Relaxed structures from a DFT study of GaCl adsorbed on hydroxylated α-Al2O3(0001), with 15.3 bridging OH per nm²

They can include metastable forms and reference structures, such as a clean host or a free molecule. Learned potentials proposed many of the starting structures, and made any amorphous part.

The free adsorbate (1 Cl and 1 Ga atoms), relaxed in r2SCAN+rVV10:
2
pbc="F F F"
Ga 0.493 -0.558 -0.811
Cl -0.493 0.558 0.811

A slab (49 Al, 1 Cl, 1 Ga, 21 H and 84 O atoms), relaxed in r2SCAN+rVV10 with the first 35 atoms held:
156
Lattice="12.5758 0 0 -6.2879 10.891 0 0 0 24" pbc="T T F"
Al 0.001 0 5
Al 8.085 1.556 5
Al 3.594 3.112 5
Al -0.897 4.668 5
Al 7.187 6.224 5
Al 2.696 7.78 5
Al -1.796 9.335 5
O 11.002 0.59 5.137
O 1.299 1.069 5.137
O 3.871 1.453 5.137
O 6.511 2.146 5.137
O 9.383 2.625 5.137
O -0.621 3.009 5.137
O 2.019 3.702 5.137
O 4.892 4.181 5.137
O 7.464 4.565 5.137
O -2.472 5.258 5.137
O 0.401 5.737 5.137
O 2.972 6.121 5.137
O 5.612 6.814 5.137
O -4.091 7.293 5.137
O -1.519 7.677 5.137
O 1.121 8.369 5.137
O 3.994 8.848 5.137
O 6.565 9.233 5.137
O -3.37 9.925 5.137
O -0.498 10.404 5.137
O 2.074 10.789 5.137
Al 5.391 1.038 6.002
Al 0.899 2.594 6.002
Al 8.984 4.149 6.002
Al 4.492 5.705 6.002
Al 0.001 7.261 6.002
Al -4.49 8.817 6.002
Al 3.594 10.373 6.002
Al 2.694 0.521 6.279
Al 10.78 2.076 6.28
Al 6.29 3.631 6.28
Al 1.796 5.188 6.281
Al -2.694 6.74 6.28
Al 5.39 8.298 6.281
Al 0.901 9.854 6.281
O 4.272 0.067 7.282
O 6.79 0.558 7.276
O 9.602 0.931 7.279
O -0.216 1.622 7.276
O 2.297 2.116 7.274
O 5.106 2.489 7.276
O 7.87 3.174 7.281
O 10.38 3.672 7.274
O 0.613 4.047 7.276
O 3.378 4.736 7.278
O 5.891 5.226 7.275
O 8.699 5.601 7.278
O -1.117 6.293 7.283
O 1.398 6.784 7.278
O 4.209 7.157 7.28
O 6.971 7.843 7.283
O -3.093 8.339 7.281
O -0.285 8.712 7.279
O 2.482 9.4 7.281
O 4.998 9.891 7.28
O -4.776 10.265 7.279
Al 0.001 0.004 8.148
Al 3.591 3.116 8.144
Al 7.187 6.217 8.148
Al -1.793 9.336 8.144
Al 8.092 1.551 8.151
Al -0.9 4.667 8.156
Al 2.696 7.778 8.156
Al 5.393 1.043 8.604
Al 0.888 2.605 8.61
Al 8.986 4.142 8.612
Al 4.486 5.708 8.611
Al -0.003 7.262 8.616
Al -4.494 8.811 8.606
Al 3.599 10.369 8.617
O 1.12 0.959 9.449
O -0.636 3.235 9.447
O 8.365 0.118 9.463
O 11.199 0.467 9.466
O 3.871 1.693 9.456
O 6.699 2.028 9.462
O 9.205 2.515 9.471
O 2.206 3.604 9.457
O 4.716 4.076 9.458
O 7.461 4.777 9.459
O -2.29 5.145 9.464
O 0.209 5.635 9.467
O 2.97 6.351 9.462
O 5.798 6.693 9.468
O 8.295 7.184 9.472
O -1.533 7.912 9.472
O 1.303 8.262 9.468
O 3.815 8.741 9.473
O 6.581 9.439 9.485
O -3.2 9.822 9.475
O -0.683 10.3 9.456
Al 2.7 0.557 10.347
Al 10.794 2.068 10.403
Al 6.295 3.609 10.39
Al 1.795 5.205 10.403
Al -2.697 6.737 10.375
Al 5.396 8.278 10.402
Al 0.903 9.852 10.393
Al 8.072 1.567 10.721
Al 3.595 3.168 10.712
Al -0.915 4.684 10.732
Al 7.154 6.196 10.716
Al 2.678 7.804 10.733
Al -1.809 9.381 10.707
Al 6.288 10.872 10.72
O -0.384 1.524 11.517
H 1.52 2.449 11.533
O 0.639 4.234 11.542
O 4.067 0.038 11.571
O 6.927 0.446 11.593
H 4.818 0.655 11.621
O 9.598 1.097 11.587
O 2.416 2.059 11.606
O 5.103 2.636 11.56
O 7.665 3.085 11.623
O -2.025 3.55 11.63
H 8.424 3.692 11.646
O 3.179 4.672 11.613
O 6.03 5.077 11.601
O 8.713 5.779 11.554
O -1.345 6.232 11.611
O 1.534 6.688 11.596
O 4.218 7.314 11.571
O -3.01 8.303 11.622
O -0.297 8.891 11.573
O 2.269 9.325 11.628
O 5.179 9.747 11.621
H 3.919 5.3 11.655
H -0.579 6.83 11.651
O 6.753 7.695 11.656
H 7.598 8.155 11.697
H 3.007 9.956 11.667
O -4.733 10.582 11.677
H -4.313 9.726 11.839
H 7.267 0.192 12.453
H 9.725 1.387 12.491
H -0.299 1.734 12.466
H 5.247 2.856 12.481
H -1.667 3.366 12.508
H 0.752 4.176 12.498
H 6.38 4.814 12.455
H 8.921 5.902 12.479
H 1.824 6.388 12.46
H 4.376 7.546 12.486
H -2.646 8.016 12.465
H -0.122 9.123 12.485
H 5.536 9.499 12.476
Ga 2.455 1.09 13.545
Cl 0.348 2.522 14.203

A slab (49 Al, 1 Cl, 1 Ga, 21 H and 84 O atoms), relaxed in r2SCAN+rVV10 with the first 35 atoms held:
156
Lattice="12.5758 0 0 -6.2879 10.891 0 0 0 24" pbc="T T F"
Al 0.001 0 5
Al 8.085 1.556 5
Al 3.594 3.112 5
Al -0.897 4.668 5
Al 7.187 6.224 5
Al 2.696 7.78 5
Al -1.796 9.335 5
O 11.002 0.59 5.137
O 1.299 1.069 5.137
O 3.871 1.453 5.137
O 6.511 2.146 5.137
O 9.383 2.625 5.137
O -0.621 3.009 5.137
O 2.019 3.702 5.137
O 4.892 4.181 5.137
O 7.464 4.565 5.137
O -2.472 5.258 5.137
O 0.401 5.737 5.137
O 2.972 6.121 5.137
O 5.612 6.814 5.137
O -4.091 7.293 5.137
O -1.519 7.677 5.137
O 1.121 8.369 5.137
O 3.994 8.848 5.137
O 6.565 9.233 5.137
O -3.37 9.925 5.137
O -0.498 10.404 5.137
O 2.074 10.789 5.137
Al 5.391 1.038 6.002
Al 0.899 2.594 6.002
Al 8.984 4.149 6.002
Al 4.492 5.705 6.002
Al 0.001 7.261 6.002
Al -4.49 8.817 6.002
Al 3.594 10.373 6.002
Al 2.695 0.518 6.281
Al 10.78 2.075 6.281
Al 6.291 3.631 6.28
Al 1.796 5.188 6.28
Al -2.694 6.743 6.28
Al 5.39 8.299 6.282
Al 0.899 9.854 6.28
O 4.275 0.067 7.28
O 6.789 0.559 7.276
O 9.6 0.932 7.278
O -0.214 1.622 7.281
O 2.297 2.119 7.282
O 5.107 2.491 7.278
O 7.869 3.177 7.279
O 10.383 3.67 7.275
O 0.618 4.044 7.282
O 3.376 4.732 7.283
O 5.888 5.226 7.28
O 8.698 5.6 7.276
O -1.116 6.29 7.275
O 1.401 6.782 7.276
O 4.206 7.154 7.282
O 6.969 7.845 7.281
O -3.094 8.339 7.276
O -0.285 8.713 7.275
O 2.481 9.401 7.277
O 4.993 9.894 7.279
O -4.775 10.27 7.279
Al 3.597 3.112 8.142
Al -0.9 4.668 8.148
Al -1.796 9.334 8.15
Al 0.001 0 8.152
Al 8.089 1.553 8.15
Al 7.188 6.222 8.152
Al 2.693 7.78 8.152
Al 5.393 1.035 8.608
Al 0.895 2.599 8.616
Al 8.981 4.148 8.61
Al 4.488 5.709 8.611
Al -0.004 7.266 8.608
Al -4.495 8.817 8.612
Al 3.593 10.371 8.613
O 0.203 5.629 9.447
O 8.362 0.119 9.461
O 11.189 0.478 9.468
O 1.117 0.971 9.47
O 3.865 1.676 9.454
O 6.699 2.034 9.459
O 9.199 2.518 9.463
O -0.623 3.231 9.464
O 2.206 3.597 9.497
O 4.702 4.078 9.474
O 7.461 4.788 9.46
O -2.292 5.144 9.46
O 2.97 6.33 9.476
O 5.795 6.7 9.471
O 8.297 7.186 9.463
O -1.524 7.902 9.457
O 1.309 8.262 9.45
O 3.81 8.738 9.467
O 6.566 9.459 9.465
O -3.188 9.814 9.465
O -0.685 10.299 9.463
Al 2.695 0.514 10.379
Al 10.78 2.072 10.393
Al 6.305 3.629 10.384
Al 1.76 5.198 10.388
Al -2.694 6.739 10.385
Al 5.394 8.298 10.394
Al 0.901 9.849 10.385
Al 12.555 0.023 10.726
Al 8.066 1.571 10.721
Al 3.594 3.112 10.699
Al -0.926 4.683 10.718
Al 7.166 6.244 10.727
Al 2.674 7.797 10.726
Al -1.819 9.351 10.722
O 5.135 2.645 11.538
O 1.529 6.673 11.547
O 6.934 0.444 11.602
H 4.843 0.585 11.627
O 9.605 1.095 11.566
O -0.426 1.542 11.628
O 7.668 3.096 11.621
O -2.05 3.555 11.606
H 8.426 3.705 11.649
O 0.618 4.233 11.583
O 6.038 5.109 11.609
H 3.955 5.31 11.609
O 8.707 5.765 11.562
O -1.325 6.21 11.61
H -0.574 6.827 11.629
O 4.215 7.314 11.573
O 6.766 7.766 11.627
O -2.948 8.224 11.603
O -0.277 8.879 11.559
O 2.269 9.318 11.623
O 5.142 9.778 11.608
O -4.763 10.453 11.57
O -2.215 10.882 11.617
O 2.485 2.017 11.65
H 0.314 2.17 11.676
O 3.223 4.658 11.683
H 7.523 8.375 11.654
H 3.019 9.937 11.653
H 7.304 0.163 12.442
H 2.943 1.638 12.408
H 6.413 4.818 12.444
H -2.574 7.945 12.442
H 5.518 9.503 12.448
H 9.776 1.338 12.475
H 5.334 2.783 12.465
H -1.676 3.297 12.452
H 0.691 4.572 12.486
H 8.889 5.989 12.474
H 1.623 6.492 12.492
H 4.352 7.58 12.483
H -0.098 9.089 12.475
H -4.609 10.708 12.48
Ga 3.303 4.13 13.796
Cl 1.483 5.46 14.423
